Relaxed structures: amorphous La53Zr40Ta7 oxide

A learned potential made each cell by melting and quenching, and DFT then relaxed it at 0 K.

A cell of the glass, with its volume free (La19O64Ta3Zr14), relaxed in r2SCAN+rVV10:
100
Lattice="11.2889 0 0 0 11.2889 0 0 0 11.2889" pbc="T T T"
Zr 7.165 2.855 0.027
La 8.994 8.422 0.143
La 3.585 8.106 0.17
O 10.74 5.28 0.378
O 5.279 3.686 0.506
O 3.568 1.501 0.658
O 0.875 0.651 0.821
O 2.077 4.555 0.964
O 5.439 6.822 1.029
O 6.996 9.317 0.953
Zr 1.795 2.479 1.17
La 5.404 0.065 1.609
Zr 0.911 6.235 1.705
O 2.525 9.734 1.775
O 7.774 2.35 1.95
Zr 0.506 9.985 1.88
O 9.838 10.768 1.874
La 9.11 4.515 2.032
O 2.777 6.99 2.135
O 8.429 6.953 2.06
O 11.139 8.033 2.273
O 0.015 2.754 2.37
La 4.31 5.033 2.427
Zr 6.571 7.936 2.376
O 2.717 2.855 2.972
O 10.762 5.594 3.221
O 5.393 9.565 3.188
O 6.72 4.46 3.307
O 5.288 1.971 3.414
O 5.157 6.963 3.736
La 3.364 8.596 3.724
La 9.891 0.802 3.83
Ta 7.107 2.601 3.827
O 0.534 10.564 3.819
O 1.935 5.341 3.899
Zr 9.622 7.367 3.896
Zr 0.887 3.663 3.98
O 7.932 8.503 4.047
O 9.078 3.042 4.145
O 7.583 0.695 4.229
Zr 3.701 2.192 4.703
O 4.199 4.155 5.146
O 1.728 2.193 5.216
O 8.784 6.1 5.334
O 4.026 0.205 5.363
La 6.345 5.939 5.42
O 10.87 7.959 5.387
La 6.619 9.992 5.444
O 6.966 3.142 5.706
O 0.026 4.172 5.737
O 2.5 8.488 5.939
La 1.208 6.266 5.982
La 0.713 10.03 6.069
O 10.611 0.73 6.27
La 9.209 4.031 6.457
O 6.611 7.866 6.617
O 3.838 6.288 6.723
O 8.442 10.053 6.81
O 4.246 2.352 6.912
Ta 3.955 4.433 7.114
Ta 4.061 0.309 7.301
O 6.123 0.461 7.377
O 2.079 4.309 7.396
La 0.805 2.277 7.514
O 5.851 4.588 7.465
O 2.188 0.217 7.598
Zr 6.551 2.404 7.578
La 8.763 7.794 7.553
O 4.547 9.776 7.614
O 8.486 1.967 7.798
Zr 3.414 8.053 7.857
Zr 9.468 0.079 7.954
O 10.789 9.402 8.041
O 1.554 6.986 8.211
O 8.345 5.377 8.327
O 10.881 4.107 8.683
O 11.046 0.812 9.111
O 4.217 0.987 9.185
O 3.9 4.433 9.212
O 2.366 9.158 9.305
O 4.503 7.404 9.372
O 6.204 3.004 9.472
Zr 0.468 8.314 9.504
O 10.164 7.02 9.627
O 7.483 8.005 9.631
La 6.312 10.123 9.636
La 6.21 5.858 9.661
O 8.671 10.657 9.726
La 1.588 5.018 9.792
Zr 9.541 4.929 9.953
O 2.042 2.641 10.262
Zr 4.22 2.709 10.33
La 2.259 11.279 10.281
O 9.17 2.956 10.836
O 11.268 9.563 11.047
O 6.675 0.912 11.126
O 1.398 7.078 11.077
O 4.487 10.205 11.053
La 9.893 0.762 11.186
O 7.803 5.012 11.156

A cell of the glass, with its volume free (La20O65Ta2Zr15), relaxed in r2SCAN+rVV10:
102
Lattice="11.6089 0 0 0 11.6089 0 0 0 11.6089" pbc="T T T"
La 8.284 6.766 0.037
Zr 8.201 10.305 0.028
O 4.07 2.8 0.075
Zr 5.166 4.723 0.053
O 6.06 6.568 0.131
O 1.221 1.909 0.247
O 8.049 1.037 0.446
O 6.975 3.781 0.542
O 3.837 8.496 0.793
O 1.953 10.909 0.793
Zr 3.085 0.992 0.875
O 6.285 10.028 0.888
O 9.214 8.736 0.954
O 1.163 4.758 1.13
O 10.706 11.494 1.199
O 10.096 2.876 1.301
O 1.155 8.228 1.361
Zr 8.057 2.683 1.755
O 4.257 5.291 1.762
Zr 0.529 3.027 1.924
Zr 2.619 9.526 2.15
La 5.295 7.377 2.259
O 8.263 10.847 2.402
O 4.012 11.276 2.383
O 6.322 1.677 2.516
O 2.424 2.2 2.593
O 7.6 6.763 2.604
Zr 6.085 11.212 2.554
Ta 10.027 0.106 2.89
La 0.915 6.318 2.915
La 8.636 8.632 3.35
O 11.431 1.395 3.406
O 3.16 7.976 3.5
O 8.842 1.452 3.6
O 7.897 3.713 3.577
La 3.869 3.923 3.617
O 0.075 4.207 3.597
O 6.125 9.456 3.712
O 1.481 10.25 3.667
O 10.337 10.302 4.071
O 10.893 7.504 4.307
O 4.889 6.164 4.388
La 1.782 0.836 4.607
Zr 6.994 2.062 4.635
O 6.063 0.289 4.66
O 2.319 5.627 4.661
La 7.073 5.531 4.832
La 10.141 3.067 4.931
Zr 0.333 9.314 5.103
O 5.607 3.35 5.163
Ta 3.48 7.163 5.348
O 2.858 2.783 5.374
O 8.158 7.585 5.528
Zr 5.579 10.155 5.625
O 2.019 8.382 5.878
O 9.069 4.934 5.988
Zr 9.981 6.831 6.148
O 4.896 8.296 6.134
O 0.248 2.222 6.228
O 0.707 10.975 6.202
O 3.924 11.069 6.217
O 8.077 2.071 6.352
La 1.648 4.401 6.645
O 10.943 8.605 6.737
La 4.176 1.796 7.043
O 3.339 6.162 7.008
O 7.015 10.321 7.031
O 11.363 5.676 7.186
O 6.361 5.639 7.306
O 9.785 0.168 7.763
Zr 0.208 0.882 7.805
La 6.938 7.9 7.842
La 2.344 9.976 7.828
Zr 7.783 0.561 8.021
O 2.267 0.833 8.003
O 9.205 7.103 8.077
O 6.083 1.683 8.22
O 3.376 3.741 8.173
La 7.932 4.047 8.267
Zr 4.657 5.492 8.516
La 9.926 9.526 8.565
O 5.078 7.436 9.024
O 0.391 10.659 8.988
O 0.067 2.349 9.173
Zr 10.85 6.093 9.154
O 8.421 2.079 9.355
O 5.973 4.264 9.643
O 1.028 5.375 9.663
O 7.118 11.219 9.773
O 2.658 8.978 9.889
O 9.355 5.12 10.024
O 11.217 7.827 10.087
La 2.075 3.395 10.203
O 7.746 8.677 10.274
O 3.666 5.381 10.407
O 9.791 10.837 10.52
La 6.141 1.683 10.62
La 4.97 9.461 10.618
La 10.184 1.589 10.84
La 2.163 7.067 10.999
O 4.343 0.178 11.094
La 0.196 9.876 11.363

A cell of the glass, with its volume free (La19O64Ta3Zr14), relaxed in r2SCAN+rVV10:
100
Lattice="11.4715 0 0 0 11.4715 0 0 0 11.4715" pbc="T T T"
Zr 5.76 2.894 0.027
La 0.466 11.278 0.101
La 0.158 4.468 0.2
La 9.135 9.094 0.298
O 7.76 1.84 0.46
Zr 6.132 11.344 0.686
O 7.477 7.451 0.936
O 6.11 4.664 0.999
O 0.192 8.75 0.963
O 4.405 7.599 1.107
Zr 3.425 9.469 1.133
O 2.441 11.287 1.212
Zr 9.637 1.762 1.512
O 9.932 11.104 1.469
O 9.815 3.815 1.71
O 7.483 10.147 1.696
O 1.716 4.135 1.847
La 3.791 5.349 1.814
O 5.575 1.633 1.853
O 0.214 1.763 1.878
La 8.076 5.395 1.941
O 4.888 10.409 2.098
La 2.578 1.921 2.262
O 11.183 6.185 2.262
Ta 0.018 7.936 2.669
O 2.107 8.411 2.658
La 6.093 8.33 2.804
O 9.726 8.614 2.858
Zr 8.812 10.621 3.264
O 8.72 1.16 3.366
O 4.197 3.362 3.368
Zr 5.947 2.473 3.746
O 7.205 4.044 3.706
O 4.942 6.204 3.66
La 0.022 4.117 3.751
O 7.58 6.767 3.92
O 4.253 8.958 4.436
O 7.268 9.66 4.354
O 1.954 2.264 4.524
Ta 2.388 8.923 4.541
O 0.418 8.197 4.568
O 2.007 10.712 4.72
O 1.587 5.367 4.868
Zr 6.288 5.509 4.931
O 6.04 0.992 5.143
O 9.749 10.399 5.051
O 10.217 2.985 5.326
O 10.204 5.645 5.309
La 8.887 8.04 5.42
O 5.52 3.682 5.673
La 3.179 4.179 5.848
La 5.565 10.219 5.949
Zr 1.985 0.928 5.973
La 9.38 1.034 5.999
O 2.42 8.118 6.246
O 7.751 5.672 6.535
O 4.911 6.293 6.547
Zr 9.35 4.258 6.641
La 0.492 6.526 6.609
O 0.22 0.53 6.82
O 3.694 0.335 6.946
O 7.839 2.828 7.131
O 7.362 9.1 7.062
O 1.868 2.595 7.21
La 5.606 1.951 7.345
O 10.079 8.007 7.515
Zr 3.635 7.294 7.746
O 2.352 5.574 7.779
La 11.466 9.91 7.944
O 10.219 2.559 8.058
O 10.31 5.305 8.103
O 9.229 11.137 8.146
La 6.268 4.949 8.241
O 6.303 11.305 8.16
O 4.204 3.624 8.277
O 4.552 8.985 8.255
Zr 0.573 2.049 8.612
O 1.408 8.009 8.609
Ta 7.735 10.123 8.638
Zr 9.351 6.792 9.09
O 1.325 0.274 9.328
O 4.457 6.226 9.393
La 3.795 10.914 9.418
La 8.54 1.744 9.645
Zr 3.001 4.595 9.581
O 8.078 8.481 9.632
O 6.612 3.087 9.684
O 7.681 5.922 9.705
O 1.311 3.458 9.868
O 10.963 9.498 10.081
Zr 0.964 7.859 10.532
O 7.659 10.897 10.476
O 5.055 1.005 10.742
O 10.539 6.75 10.69
La 5.906 7.574 10.707
O 2.39 9.314 10.832
O 10.469 1.799 10.919
O 1.884 6.052 10.901
O 5.058 9.817 11.118
O 3.892 3.761 11.273

A cell of the glass, with its volume free (La20O65Ta2Zr15), relaxed in r2SCAN+rVV10:
102
Lattice="11.4914 0 0 0 11.4914 0 0 0 11.4914" pbc="T T T"
Zr 9.96 10.141 0.087
O 1.733 6.267 0.219
O 7.373 5.599 0.345
O 10.185 6.082 0.332
O 4.925 11.126 0.442
Zr 0.265 1.434 0.589
O 1.882 0.066 0.669
O 3.154 8.499 0.652
O 4.526 6.005 0.777
O 8.207 11.066 0.863
O 9.792 1.739 1
O 6.311 8.643 0.975
La 9.226 4.083 1.084
O 8.958 8.579 1.079
O 6.792 2.783 1.207
O 0.264 3.609 1.175
La 3.734 1.364 1.524
Zr 4.545 9.545 1.689
O 10.975 10.935 1.696
Zr 2.975 6.588 1.946
O 2.562 4.51 2.006
Zr 7.628 9.756 2.23
La 6.564 6.375 2.342
La 10.47 7.246 2.269
O 1.022 1.637 2.562
O 8.85 5.755 2.899
O 1.308 7.817 2.933
O 3.407 10.796 2.862
O 4.497 7.832 3.045
La 1.276 10.407 3.117
Zr 1.158 3.621 3.206
O 5.944 10.266 3.238
Zr 6.728 2.799 3.327
O 4.896 1.957 3.397
O 8.813 3.035 3.368
La 10.021 1.07 3.496
O 0.115 5.407 3.66
O 7.483 8.129 3.711
O 9.034 10.31 3.711
O 6.093 4.591 3.787
O 2.753 6.018 4.213
O 2.348 2.893 4.747
Ta 1.157 6.876 4.706
O 10.58 7.77 4.722
Zr 5.488 8.76 4.725
O 11.244 2.866 4.782
O 0.505 0.285 4.914
La 9.582 4.76 5.044
O 7.008 1.777 5.107
Zr 8.829 8.822 5.098
La 4.833 0.749 5.347
La 4.437 4.653 5.567
O 4.211 9.927 5.612
O 1.492 8.426 5.734
O 5.475 7.096 5.842
Ta 1.11 1.85 5.924
O 7.06 9.553 5.919
O 0.458 5.924 6.343
O 8.543 7.161 6.513
O 2.62 0.824 6.573
O 4.743 2.672 6.837
O 6.617 4.822 6.81
O 9.572 9.95 6.844
O 9.275 3.659 7.027
La 2.566 9.969 7.196
O 3.449 5.843 7.29
Zr 6.722 6.673 7.334
O 11.369 1.232 7.447
La 7.114 2.538 7.423
O 1.448 3.325 7.375
La 10.906 7.891 7.387
O 6.075 0.014 7.645
Zr 7.666 10.296 7.749
Zr 1.729 5.307 7.97
O 8.643 0.719 8.406
O 0.485 9.841 8.365
Zr 10.502 11.212 8.442
La 3.35 2.26 8.747
O 6.759 8.79 8.698
La 10.553 3.156 8.794
O 1.342 7.187 8.875
O 3.652 9.013 9.145
O 3.133 0.053 9.238
O 6.11 6.231 9.323
O 9.897 7.052 9.253
O 3.031 4.714 9.611
O 5.852 2.134 9.664
O 0.412 4.849 9.709
O 9.041 9.959 9.692
La 5.167 10.677 9.679
La 3.838 6.937 9.996
O 8.705 3.285 10.237
O 11.042 0.106 10.419
O 1.117 2.407 10.479
Zr 0.006 6.734 10.487
La 7.952 7.449 10.55
La 1.803 9.991 10.588
La 7.799 1.36 10.915
La 5.729 4.192 10.913
O 11.413 8.674 11.35
O 3.624 3.016 11.419
Zr 1.903 4.139 11.364

A cell of the glass, with its volume free (La19O66Ta3Zr15), relaxed in r2SCAN+rVV10:
103
Lattice="11.498 0 0 0 11.498 0 0 0 11.498" pbc="T T T"
O 2.627 0.434 0.015
O 0.09 10.18 0.204
O 8.041 3.123 0.393
Zr 1.774 5.742 0.626
O 5.946 9.247 0.573
La 10.036 4.854 0.974
Zr 9.805 10.993 0.99
O 7.769 11.076 1.025
La 3.879 2.241 1.076
La 7.653 7.649 1.231
O 9.722 8.897 1.373
O 3.551 6.1 1.477
O 0.635 4.305 1.64
O 0.077 6.902 1.574
La 1.973 9.976 1.634
O 6.987 5.362 1.682
O 4.282 0.052 2.605
O 9.839 0.631 2.627
O 1.727 1.148 2.68
O 9.091 6.433 2.737
La 6.34 10.396 2.801
O 9.506 3.674 3.145
Zr 10.526 7.902 3.109
O 6.236 8.138 3.247
O 3.027 8.591 3.233
O 0.266 9.582 3.249
O 6.9 3.059 3.288
O 3.649 2.762 3.352
Zr 7.877 4.957 3.502
La 0.428 3.063 3.58
La 4.328 6.722 3.559
Ta 3.214 0.886 3.888
Zr 8.485 1.913 3.868
O 8.968 8.967 3.99
O 7.616 0.146 4.378
O 1.201 4.897 4.638
O 6.321 5.52 4.669
La 10.219 10.761 4.805
O 2.278 11.05 4.833
O 11.319 7.486 4.923
O 10.308 1.796 4.987
La 5.236 3.334 5.012
La 1.789 8.777 5.227
O 8.874 5.771 5.416
La 7.322 7.869 5.405
O 4.261 1.214 5.521
O 3.717 5.233 5.528
O 7.605 2.524 5.759
O 4.679 7.656 5.983
O 1.374 2.396 6.076
O 6.334 9.798 6.435
Zr 1.643 4.505 6.455
Zr 10.359 6.628 6.482
O 0.27 10.253 6.492
O 11.017 4.156 6.811
O 9.364 0.289 6.948
La 7.008 0.461 6.888
Zr 10.823 2.045 6.93
O 9.27 8.251 7.046
La 2.372 0.315 7.073
Ta 4.76 5.991 7.077
La 7.87 4.362 7.243
O 5.507 4.187 7.269
O 0.764 6.29 7.333
O 2.849 9.38 7.303
O 6.667 6.551 7.424
Zr 4.847 9.183 7.69
O 3.151 5.128 7.919
O 4.657 11.282 8.201
O 9.567 2.817 8.347
O 9.547 5.834 8.296
O 0.335 0.865 8.358
La 10.406 10.388 8.495
O 4.355 7.305 8.551
O 1.261 3.61 8.805
Zr 11.017 4.632 9.042
La 1.891 7.512 8.972
La 8.116 7.511 9.178
O 3.09 1.659 9.253
O 6.219 9.199 9.314
O 7.579 0.682 9.404
O 11.281 8.42 9.357
Zr 3.225 3.925 9.615
O 7.552 4.011 9.559
Ta 3.894 0.037 10.034
O 3.448 9.7 10.041
Zr 8.691 2.271 10.181
O 3.013 5.781 10.394
O 8.77 9.593 10.364
La 0.769 1.715 10.548
O 0.29 5.892 10.482
O 10.504 3.436 10.611
Zr 7.012 10.567 10.643
O 6.491 6.505 10.79
O 10.016 0.807 10.922
O 4.913 3.597 10.883
La 4.484 7.706 11.036
O 5.337 0.464 11.096
O 9.331 6.814 11.189
Zr 6.642 4.511 11.267
Zr 11.057 8.078 11.344
O 2.287 3.436 11.37
O 1.784 7.919 11.487

A cell of the glass, with its volume free (La20O65Ta2Zr15), relaxed in r2SCAN+rVV10:
102
Lattice="11.4768 0 0 0 11.4768 0 0 0 11.4768" pbc="T T T"
O 8.612 0.113 0.083
O 8.541 6.116 0.246
Zr 6.528 10.981 0.312
La 0.383 9.551 0.413
La 1.931 5.903 0.519
O 9.713 2.531 0.722
O 0.217 0.562 0.772
O 4.789 9.968 0.908
O 5.594 1.179 1.102
O 6.535 4.403 1.415
Ta 9.924 0.717 1.459
O 6.181 7.41 1.495
O 3.398 7.771 1.46
La 2.785 0.518 1.625
O 3.95 4.676 1.761
La 8.766 8.316 1.805
O 0.301 7.49 1.918
O 10.087 10.247 1.984
La 8.704 4.042 2.257
Zr 5.595 5.821 2.536
O 6.876 10.293 2.473
O 8.459 1.244 2.749
O 2.185 2.72 2.722
O 1.611 9.893 2.748
Zr 5.189 9.243 2.799
O 1.799 5.709 2.902
O 9.35 6.221 2.922
Zr 2.137 7.955 3.137
O 11.015 4.032 3.207
O 10.85 1.025 3.384
La 6.096 1.254 3.381
Ta 3.081 4.274 3.487
Zr 11.289 6.054 3.533
O 4.387 11.098 3.478
O 6.973 5.443 3.944
O 4.101 6.023 3.993
Zr 0.586 2.497 4.194
O 4.641 3.309 4.221
O 6.206 8.012 4.216
O 9.163 8.475 4.236
O 3.66 8.658 4.264
La 11.138 9.893 4.32
O 7.725 2.966 4.45
O 0.749 7.673 4.556
Zr 9.084 1.391 4.75
Zr 8.521 6.537 4.937
O 1.855 4.052 5.009
O 1.867 1.291 5.263
O 10.342 5.811 5.347
O 7.233 0.533 5.358
Zr 6.274 4.052 5.528
La 7.554 9.668 5.578
La 3.181 10.696 5.612
O 10.596 2.467 5.713
Zr 4.625 7.33 5.695
O 9.713 11.148 5.679
O 7.865 4.997 6.393
O 4.876 5.317 6.397
O 5.086 9.387 6.366
O 1.003 10.154 6.379
O 8.245 7.56 6.633
La 3.177 2.725 6.676
O 5.653 2.814 6.893
O 3.049 7.412 6.927
O 4.259 0.511 7.271
La 11.088 4.715 7.316
La 11.212 0.634 7.556
O 5.772 7.292 7.603
La 6.618 0.956 7.877
O 7.238 9.999 7.897
O 1.987 4.349 8.007
Zr 7.524 6.147 8.034
La 1.174 8.528 8.092
O 1.853 1.541 8.366
Zr 5.434 9.173 8.362
O 11.15 6.794 8.509
O 8.961 0.767 8.584
La 3.91 5.864 8.575
O 10.917 2.812 8.731
O 9.104 5.001 8.926
O 3.43 9.478 8.922
O 11.297 10.233 9.144
O 8.177 7.503 9.406
La 3.378 0.285 9.468
La 8.986 9.912 9.562
O 6.271 5.515 9.661
O 6.61 2.308 9.821
O 5.706 10.873 9.885
La 8.922 2.685 9.954
La 1.36 3.165 10.023
O 5.097 7.868 10.107
Zr 10.072 6.394 10.237
O 3.278 4.688 10.485
O 1.936 7.775 10.568
O 11.465 5.104 10.936
Zr 6.877 7.024 10.966
O 10.152 8.278 11.077
Zr 3.603 8.817 11.085
O 3.111 1.882 11.195
La 5.127 3.314 11.314
O 7.414 9.094 11.346
O 2.468 10.507 11.307
